Relaxed crystal structures

Hf16Al24C32Cl (P3m1), no spin, relaxed in r2SCAN:
{"group": "P3m1", "cell": {"a": 6.584, "c": 24.096}, "sites": [["Hf", "1c", "2/3", "1/3", 0.5578], ["Hf", "3d", 0.1672, 0.8328, 0.5568], ["Hf", "1c", "2/3", "1/3", 0.9125], ["Hf", "3d", 0.166, 0.834, 0.9101], ["Hf", "1b", "1/3", "2/3", 0.0151], ["Hf", "3d", 0.8378, 0.1622, 0.0182], ["Hf", "1b", "1/3", "2/3", 0.4477], ["Hf", "3d", 0.8318, 0.1682, 0.4496], ["Al", "1c", "2/3", "1/3", 0.2628], ["Al", "3d", 0.1638, 0.8362, 0.2523], ["Al", "1b", "1/3", "2/3", 0.7421], ["Al", "3d", 0.8332, 0.1668, 0.7302], ["Al", "1a", 0, 0, 0.1248], ["Al", "3d", 0.4946, 0.5054, 0.1078], ["Al", "1a", 0, 0, 0.3602], ["Al", "3d", 0.5001, 0.4999, 0.3524], ["Al", "1a", 0, 0, 0.6496], ["Al", "3d", 0.4966, 0.5034, 0.6504], ["Al", "1a", 0, 0, 0.817], ["Al", "3d", 0.5041, 0.4959, 0.8178], ["C", "1a", 0, 0, -0.0361], ["C", "3d", 0.5002, 0.4998, -0.0358], ["C", "1a", 0, 0, 0.5052], ["C", "3d", 0.5, 0.5, 0.5047], ["C", "1a", 0, 0, 0.2136], ["C", "3d", 0.5002, 0.4998, 0.2717], ["C", "1a", 0, 0, 0.7338], ["C", "3d", 0.4998, 0.5002, 0.7341], ["C", "1c", "2/3", "1/3", 0.0897], ["C", "3d", 0.1628, 0.8372, 0.0789], ["C", "1c", "2/3", "1/3", 0.3915], ["C", "3d", 0.166, 0.834, 0.3902], ["C", "1b", "1/3", "2/3", 0.6183], ["C", "3d", 0.833, 0.167, 0.6224], ["C", "1b", "1/3", "2/3", 0.8437], ["C", "3d", 0.8337, 0.1663, 0.8485], ["Cl", "1b", "1/3", "2/3", 0.1753]]}

Hf16Al24C33 (P3m1), no spin, relaxed in r2SCAN:
{"group": "P3m1", "cell": {"a": 6.654, "c": 22.207}, "sites": [["Hf", "1c", "2/3", "1/3", 0.5578], ["Hf", "3d", 0.1668, 0.8332, 0.5572], ["Hf", "1c", "2/3", "1/3", 0.9404], ["Hf", "3d", 0.1645, 0.8355, 0.9387], ["Hf", "1b", "1/3", "2/3", 0.0507], ["Hf", "3d", 0.8343, 0.1657, 0.0553], ["Hf", "1b", "1/3", "2/3", 0.4435], ["Hf", "3d", 0.8335, 0.1665, 0.443], ["Al", "1c", "2/3", "1/3", 0.2646], ["Al", "3d", 0.1681, 0.8319, 0.2542], ["Al", "1b", "1/3", "2/3", 0.7552], ["Al", "3d", 0.8332, 0.1668, 0.7456], ["Al", "1a", 0, 0, 0.1601], ["Al", "3d", 0.5092, 0.4908, 0.1622], ["Al", "1a", 0, 0, 0.3422], ["Al", "3d", 0.4976, 0.5024, 0.3436], ["Al", "1a", 0, 0, 0.6572], ["Al", "3d", 0.4974, 0.5026, 0.6578], ["Al", "1a", 0, 0, 0.8381], ["Al", "3d", 0.5027, 0.4973, 0.8389], ["C", "1a", 0, 0, -0.0036], ["C", "3d", 0.5012, 0.4988, -0.0036], ["C", "1a", 0, 0, 0.4997], ["C", "3d", 0.5001, 0.4999, 0.4999], ["C", "1a", 0, 0, 0.2503], ["C", "3d", 0.5021, 0.4979, 0.2525], ["C", "1a", 0, 0, 0.748], ["C", "3d", 0.4999, 0.5001, 0.7483], ["C", "1c", "2/3", "1/3", 0.1241], ["C", "3d", 0.1677, 0.8323, 0.1249], ["C", "1c", "2/3", "1/3", 0.3709], ["C", "3d", 0.1661, 0.8339, 0.3728], ["C", "1b", "1/3", "2/3", 0.6241], ["C", "3d", 0.8331, 0.1669, 0.6273], ["C", "1b", "1/3", "2/3", 0.8673], ["C", "3d", 0.8335, 0.1665, 0.871], ["C", "1b", "1/3", "2/3", 0.1469]]}

Hf2Al3C4 (P63/mmc), relaxed in PBEsol:
{"group": "P6_3/mmc", "cell": {"a": 3.316, "c": 21.962}, "sites": [["Hf", "4f", "1/3", "2/3", 0.5577], ["Al", "2c", "1/3", "2/3", 0.25], ["Al", "4e", 0, 0, 0.1583], ["C", "2a", 0, 0, 0], ["C", "2b", 0, 0, 0.25], ["C", "4f", "1/3", "2/3", 0.1263]]}
